Relaxed point defects in HfAs2 (P4/nmm)

Each is one defect in a periodic cell, named by the atoms that it adds and removes. Nearby atoms may have rearranged, and its site needn't be the most stable one. Unless it was free, the lattice is the bulk crystal's, which may come from another functional.

One interstitial H atom (As8HHf4), relaxed in r2SCAN with the lattice free:
13
Lattice="-3.758 -3.78 0.0057 -3.758 3.78 0.0057 -11.2619 0 -8.0798" pbc="T T T"
As -14.032 -0.941 -8.053
As -15.915 -2.819 -8.037
As -17.79 -0.941 -8.041
As -15.915 0.937 -8.037
Hf -10.27 0.938 -5.899
Hf -14.028 0.961 -5.893
H -10.763 2.839 -5.326
As -12.117 -0.941 -4.922
As -8.595 -0.941 -4.813
As -6.535 0.948 -3.049
As -10.293 0.951 -3.043
Hf -8.411 -0.941 -2.09
Hf -4.653 -0.941 -2.142
